Relaxed structures from a DFT study of these cases:
- a 2-atom W cluster on bare wurtzite ZnO(10-10)
- a single W adatom on bare wurtzite ZnO(10-10)
- a 3-atom W cluster on bare wurtzite ZnO(10-10)
- a 4-atom W cluster on bare wurtzite ZnO(10-10)
- a 5-atom W cluster on bare wurtzite ZnO(10-10)
- a 6-atom W cluster on bare wurtzite ZnO(10-10)

They can include metastable forms and reference structures, such as a clean host or a free molecule. Learned potentials proposed many of the starting structures, and made any amorphous part.

A slab (O64W6Zn64), relaxed in PBEsol with the first 64 atoms held:
134
Lattice="12.9027 0 0 0 10.3924 0 0 0 27.8" pbc="T T F"
O 1.607 1.972 2
O 4.833 1.972 2
O 8.059 1.972 2
O 11.284 1.972 2
O 1.607 7.168 2
O 4.833 7.168 2
O 8.059 7.168 2
O 11.284 7.168 2
Zn 1.607 0.163 2.344
Zn 4.833 0.163 2.344
Zn 8.059 0.163 2.344
Zn 11.284 0.163 2.344
Zn 1.607 5.359 2.344
Zn 4.833 5.359 2.344
Zn 8.059 5.359 2.344
Zn 11.284 5.359 2.344
Zn 3.22 2.578 2.815
Zn 6.446 2.578 2.815
Zn 9.671 2.578 2.815
Zn 12.897 2.578 2.815
Zn 3.22 7.774 2.815
Zn 6.446 7.774 2.815
Zn 9.671 7.774 2.815
Zn 12.897 7.774 2.815
O 3.22 4.541 2.964
O 6.446 4.541 2.964
O 9.671 4.541 2.964
O 12.897 4.541 2.964
O 3.22 9.737 2.964
O 6.446 9.737 2.964
O 9.671 9.737 2.964
O 12.897 9.737 2.964
O 3.22 1.941 4.765
O 6.446 1.941 4.765
O 9.671 1.941 4.765
O 12.897 1.941 4.765
O 3.22 7.137 4.765
O 6.446 7.137 4.765
O 9.671 7.137 4.765
O 12.897 7.137 4.765
Zn 3.22 5.179 4.878
Zn 6.446 5.179 4.878
Zn 9.671 5.179 4.878
Zn 12.897 5.179 4.878
Zn 3.22 10.376 4.878
Zn 6.446 10.376 4.878
Zn 9.671 10.376 4.878
Zn 12.897 10.376 4.878
Zn 1.607 2.556 5.675
Zn 4.833 2.556 5.675
Zn 8.059 2.556 5.675
Zn 11.284 2.556 5.675
Zn 1.607 7.752 5.675
Zn 4.833 7.752 5.675
Zn 8.059 7.752 5.675
Zn 11.284 7.752 5.675
O 1.607 4.53 5.758
O 4.833 4.53 5.758
O 8.059 4.53 5.758
O 11.284 4.53 5.758
O 1.607 9.726 5.758
O 4.833 9.726 5.758
O 8.059 9.726 5.758
O 11.284 9.726 5.758
O 1.627 1.919 7.536
O 11.249 1.914 7.524
O 4.845 1.917 7.566
O 8.042 1.917 7.562
Zn 4.845 5.143 7.647
Zn 8.046 5.143 7.646
Zn 1.625 5.185 7.62
Zn 11.27 5.189 7.621
O 4.83 7.122 7.586
O 8.06 7.122 7.584
O 1.608 7.151 7.588
O 11.292 7.155 7.593
Zn 1.6 10.342 7.631
Zn 4.84 10.333 7.642
Zn 8.054 10.335 7.641
Zn 11.297 10.341 7.634
Zn 12.883 2.701 8.213
Zn 3.23 2.602 8.397
Zn 9.656 2.603 8.396
Zn 6.446 2.555 8.476
Zn 0.003 7.73 8.505
Zn 3.226 7.75 8.485
Zn 6.445 7.765 8.471
Zn 9.664 7.755 8.474
O 6.446 4.523 8.611
O 3.201 4.561 8.617
O 9.692 4.564 8.615
O 12.899 4.635 8.624
O 3.198 9.72 8.609
O 6.447 9.731 8.615
O 9.696 9.723 8.61
O -0.001 9.701 8.66
O 12.84 2 10.007
O 3.254 1.938 10.294
O 9.61 1.945 10.281
Zn 0.018 0.082 10.433
O 6.441 1.919 10.418
O 6.446 7.104 10.403
O 9.69 7.134 10.439
Zn 0.022 5.163 10.521
Zn 3.234 5.159 10.523
Zn 9.636 5.157 10.515
O 3.184 7.135 10.455
O 0.025 7.156 10.518
Zn 3.354 10.386 10.457
Zn 9.535 10.391 10.454
Zn 6.443 5.14 10.557
Zn 6.445 10.348 10.564
Zn 1.539 2.473 10.955
Zn 4.834 2.775 10.994
Zn 8.045 2.765 11.035
Zn 4.847 7.926 11.03
Zn 8.039 7.934 11.031
Zn 11.281 2.472 11.053
Zn 11.279 7.932 11.064
Zn 1.633 8.012 11.101
O 4.809 4.572 11.424
O 8.072 4.572 11.429
O 4.835 9.735 11.438
O 8.058 9.741 11.441
O 1.617 4.474 11.571
O 11.285 4.614 11.592
O 11.223 9.78 11.606
O 1.688 9.859 11.636
W 11.714 0.734 12.978
W 1.141 0.851 13.04
W 1.147 3.481 13.285
W 11.743 3.658 13.273
W 10.764 2.03 14.804
W 0.17 2.001 15.082

A slab (O64W6Zn64), relaxed in rev-vdW-DF2 with the first 64 atoms held:
134
Lattice="12.9027 0 0 0 10.3924 0 0 0 27.8" pbc="T T F"
O 1.607 1.972 2
O 4.833 1.972 2
O 8.059 1.972 2
O 11.284 1.972 2
O 1.607 7.168 2
O 4.833 7.168 2
O 8.059 7.168 2
O 11.284 7.168 2
Zn 1.607 0.163 2.344
Zn 4.833 0.163 2.344
Zn 8.059 0.163 2.344
Zn 11.284 0.163 2.344
Zn 1.607 5.359 2.344
Zn 4.833 5.359 2.344
Zn 8.059 5.359 2.344
Zn 11.284 5.359 2.344
Zn 3.22 2.578 2.815
Zn 6.446 2.578 2.815
Zn 9.671 2.578 2.815
Zn 12.897 2.578 2.815
Zn 3.22 7.774 2.815
Zn 6.446 7.774 2.815
Zn 9.671 7.774 2.815
Zn 12.897 7.774 2.815
O 3.22 4.541 2.964
O 6.446 4.541 2.964
O 9.671 4.541 2.964
O 12.897 4.541 2.964
O 3.22 9.737 2.964
O 6.446 9.737 2.964
O 9.671 9.737 2.964
O 12.897 9.737 2.964
O 3.22 1.941 4.765
O 6.446 1.941 4.765
O 9.671 1.941 4.765
O 12.897 1.941 4.765
O 3.22 7.137 4.765
O 6.446 7.137 4.765
O 9.671 7.137 4.765
O 12.897 7.137 4.765
Zn 3.22 5.179 4.878
Zn 6.446 5.179 4.878
Zn 9.671 5.179 4.878
Zn 12.897 5.179 4.878
Zn 3.22 10.376 4.878
Zn 6.446 10.376 4.878
Zn 9.671 10.376 4.878
Zn 12.897 10.376 4.878
Zn 1.607 2.556 5.675
Zn 4.833 2.556 5.675
Zn 8.059 2.556 5.675
Zn 11.284 2.556 5.675
Zn 1.607 7.752 5.675
Zn 4.833 7.752 5.675
Zn 8.059 7.752 5.675
Zn 11.284 7.752 5.675
O 1.607 4.53 5.758
O 4.833 4.53 5.758
O 8.059 4.53 5.758
O 11.284 4.53 5.758
O 1.607 9.726 5.758
O 4.833 9.726 5.758
O 8.059 9.726 5.758
O 11.284 9.726 5.758
O 11.25 1.916 7.546
O 1.627 1.922 7.556
O 4.846 1.919 7.587
O 8.04 1.919 7.583
Zn 1.628 5.176 7.645
Zn 11.269 5.178 7.646
O 4.83 7.126 7.609
O 8.059 7.125 7.607
O 1.609 7.152 7.608
O 11.291 7.155 7.612
Zn 4.846 5.136 7.675
Zn 8.043 5.136 7.673
Zn 1.605 10.332 7.655
Zn 4.842 10.324 7.669
Zn 8.05 10.325 7.667
Zn 11.293 10.33 7.657
Zn 12.885 2.675 8.289
Zn 6.447 2.54 8.543
Zn 3.232 2.587 8.46
Zn 9.654 2.586 8.46
Zn 3.225 7.736 8.55
Zn 9.666 7.739 8.539
Zn 6.445 7.752 8.539
Zn 0.002 7.712 8.565
O 6.446 4.523 8.672
O 3.202 4.561 8.675
O 9.692 4.561 8.669
O 12.9 4.628 8.676
O -0.001 9.696 8.691
O 3.2 9.72 8.662
O 6.447 9.732 8.676
O 9.693 9.721 8.66
O 12.844 1.983 10.105
O 3.25 1.935 10.371
O 9.613 1.94 10.36
Zn 0.017 0.044 10.487
O 6.443 1.916 10.499
O 3.18 7.137 10.533
O 6.445 7.103 10.487
O 9.697 7.133 10.517
Zn 3.342 10.367 10.533
Zn 9.543 10.369 10.525
Zn 3.237 5.148 10.602
Zn 6.443 5.126 10.64
Zn 9.636 5.145 10.588
Zn 0.026 5.162 10.584
O 0.022 7.162 10.589
Zn 6.445 10.332 10.65
Zn 1.54 2.467 11.079
Zn 11.28 2.466 11.163
Zn 4.83 2.739 11.156
Zn 8.051 2.729 11.199
Zn 4.845 7.897 11.197
Zn 8.043 7.901 11.198
Zn 11.278 7.893 11.259
Zn 1.632 7.971 11.289
O 4.807 4.562 11.541
O 8.078 4.563 11.543
O 4.825 9.734 11.551
O 8.068 9.737 11.552
O 1.612 4.482 11.682
O 11.294 4.609 11.689
O 11.243 9.793 11.697
O 1.663 9.868 11.733
W 11.714 0.732 13.118
W 1.151 0.851 13.193
W 1.156 3.498 13.425
W 11.739 3.674 13.4
W 10.746 2.042 14.944
W 0.166 2.018 15.238
